Relaxed structures: Fm-3m Al(100) on P4/nmm AgLaOS(001)

10 cells of Al(100) on 5 of AgLaOS(001), with [021] along [120]; the film is strained by +1.9% and +1.9% in the plane and −1.8% along its normal. The learned potential PET-MAD placed the film on the substrate, for up to three pairs of terminations. DFT then relaxed up to 6 Å on each side of the interface, with the rest of the substrate held and the rest of the film rigid, and the same atoms of each slab alone.

The interface (Ag20Al60La20O20S20), relaxed in r2SCAN+rVV10:
140
Lattice="4.0521 8.1043 0 -8.1043 4.0521 0 0 0 43.2" pbc="T T F"
Ag -4.05 4.048 6.992
Ag 0.002 4.048 6.992
Ag -4.05 8.1 6.992
Ag 0.002 8.1 6.992
Ag -4.05 12.152 6.992
S -0.01 2.021 8.196
S -4.062 6.073 8.196
S -0.01 6.073 8.196
S -4.062 10.125 8.196
S -0.01 10.125 8.196
La -6.08 4.052 9.845
La -2.028 4.052 9.845
La 2.024 4.052 9.845
La -2.028 8.104 9.845
La 2.024 8.104 9.845
O -4.053 4.051 11.035
O -0.001 4.051 11.035
O -4.053 8.103 11.035
O -0.001 8.103 11.035
O 4.051 8.103 11.035
O -2.027 2.026 11.061
O -6.079 6.078 11.061
O -2.027 6.078 11.061
O 2.025 6.078 11.061
O -2.027 10.13 11.061
La -4.052 2.026 12.291
La 0 2.026 12.291
La -4.052 6.078 12.291
La 0 6.078 12.291
La -4.052 10.13 12.291
S -6.078 4.052 13.826
S -2.026 4.052 13.826
S 2.026 4.052 13.826
S -2.026 8.104 13.826
S 2.026 8.104 13.826
Ag 0 0 15.564
Ag -2.026 2.026 15.564
Ag -4.052 4.052 15.564
Ag 0 4.052 15.564
Ag -6.078 6.078 15.564
Ag -2.026 6.078 15.564
Ag 2.026 6.078 15.564
Ag -4.052 8.104 15.564
Ag 0 8.104 15.564
Ag -2.026 10.13 15.564
S -4.052 2.026 17.302
S 0 2.026 17.302
S -4.052 6.078 17.302
S 0 6.078 17.302
S -4.052 10.13 17.302
La -6.078 4.052 18.837
La -2.026 4.052 18.837
La 2.026 4.052 18.837
La -2.026 8.104 18.837
La 2.026 8.104 18.837
O -0.003 4.043 20.037
O 0.004 8.111 20.02
O -2.02 2.025 20.087
O -8.096 4.052 20.088
O -4.055 4.054 20.068
O -6.076 6.076 20.078
O -2.033 6.077 20.053
O 2.035 6.081 20.06
O -4.058 8.11 20.075
O -2.031 10.14 20.086
La 0.01 2.038 21.3
La -4.044 6.08 21.314
La -0.002 6.079 21.276
La -4.064 10.13 21.324
La 0.004 10.117 21.279
S 1.991 4.091 22.813
S -2.003 8.083 22.752
S -6.006 4.069 22.886
S -1.995 4.146 22.917
S 1.972 8.027 22.893
Ag -2.184 2.024 24.277
Ag 1.504 6.078 24.486
Ag -1.767 6.223 24.501
Ag -1.283 9.538 24.614
Ag 0.774 3.125 24.727
Al -5.921 4.858 24.946
Al -3.49 5.274 26.291
Al -0.028 7.654 26.271
Al -2.924 8.048 26.299
Al -0.758 1.969 26.427
Al -3.689 2.407 26.394
Al -0.469 4.882 26.369
Al 2.8 7.282 26.411
Al -5.659 8.495 26.391
Al -2.562 10.858 26.496
Al 0.801 3.212 28.296
Al -2.078 3.654 28.256
Al -4.961 4.036 28.284
Al -7.733 4.481 28.336
Al 1.141 6.048 28.326
Al -1.696 6.495 28.287
Al -4.53 6.833 28.3
Al 1.533 8.867 28.29
Al -1.277 9.253 28.32
Al -4.127 9.69 28.363
Al -0.889 2.01 30.302
Al -3.724 2.415 30.297
Al -0.459 4.822 30.298
Al -3.304 5.247 30.303
Al -6.146 5.655 30.298
Al 2.782 7.293 30.306
Al -0.063 7.669 30.291
Al -2.906 8.057 30.299
Al -5.735 8.485 30.32
Al -2.484 10.905 30.317
Al 0.747 3.216 32.27
Al -2.09 3.621 32.27
Al -4.926 4.026 32.27
Al -7.763 4.431 32.27
Al 1.152 6.052 32.27
Al -1.684 6.457 32.27
Al -4.521 6.862 32.27
Al 1.557 8.889 32.27
Al -1.279 9.294 32.27
Al -4.116 9.699 32.27
Al -0.875 1.999 34.253
Al -3.711 2.405 34.253
Al -0.469 4.836 34.253
Al -3.306 5.241 34.253
Al -6.142 5.646 34.253
Al 2.772 7.267 34.253
Al -0.064 7.672 34.253
Al -2.901 8.078 34.253
Al -5.737 8.483 34.253
Al -2.495 10.914 34.253
Al 0.745 3.213 36.253
Al -2.091 3.618 36.253
Al -4.928 4.023 36.253
Al -7.764 4.428 36.253
Al 1.151 6.049 36.253
Al -1.686 6.454 36.253
Al -4.522 6.86 36.253
Al 1.556 8.886 36.253
Al -1.281 9.291 36.253
Al -4.117 9.696 36.253

The strained slab of Fm-3m Al(100) alone (Al60), relaxed in r2SCAN+rVV10:
60
Lattice="4.0521 8.1043 0 -8.1043 4.0521 0 0 0 23.04" pbc="T T F"
Al -0.877 2.014 6.594
Al -3.713 2.419 6.594
Al -0.472 4.85 6.594
Al -3.308 5.255 6.594
Al -6.144 5.661 6.594
Al 2.77 7.282 6.594
Al -0.066 7.687 6.594
Al -2.903 8.092 6.594
Al -5.739 8.497 6.594
Al -2.498 10.928 6.594
Al 0.744 3.23 8.553
Al -2.092 3.635 8.553
Al -4.929 4.04 8.553
Al -7.765 4.445 8.553
Al 1.149 6.066 8.553
Al -1.687 6.472 8.553
Al -4.523 6.877 8.553
Al 1.555 8.903 8.553
Al -1.282 9.308 8.553
Al -4.118 9.713 8.553
Al -0.876 2.015 10.554
Al -3.713 2.42 10.554
Al -0.471 4.851 10.554
Al -3.308 5.256 10.553
Al -6.144 5.662 10.554
Al 2.771 7.282 10.554
Al -0.066 7.688 10.554
Al -2.902 8.093 10.554
Al -5.739 8.498 10.554
Al -2.497 10.929 10.553
Al 0.745 3.231 12.514
Al -2.092 3.636 12.514
Al -4.928 4.041 12.514
Al -7.765 4.446 12.514
Al 1.15 6.067 12.514
Al -1.687 6.472 12.514
Al -4.523 6.878 12.514
Al 1.555 8.904 12.514
Al -1.282 9.309 12.514
Al -4.118 9.714 12.514
Al -0.877 2.014 14.498
Al -3.713 2.42 14.498
Al -0.472 4.851 14.498
Al -3.308 5.256 14.498
Al -6.145 5.661 14.498
Al 2.77 7.282 14.498
Al -0.067 7.688 14.498
Al -2.903 8.093 14.498
Al -5.74 8.498 14.498
Al -2.498 10.929 14.498
Al 0.743 3.228 16.498
Al -2.094 3.633 16.498
Al -4.93 4.038 16.498
Al -7.767 4.443 16.498
Al 1.148 6.064 16.498
Al -1.688 6.47 16.498
Al -4.525 6.875 16.498
Al 1.553 8.901 16.498
Al -1.283 9.306 16.498
Al -4.12 9.711 16.498
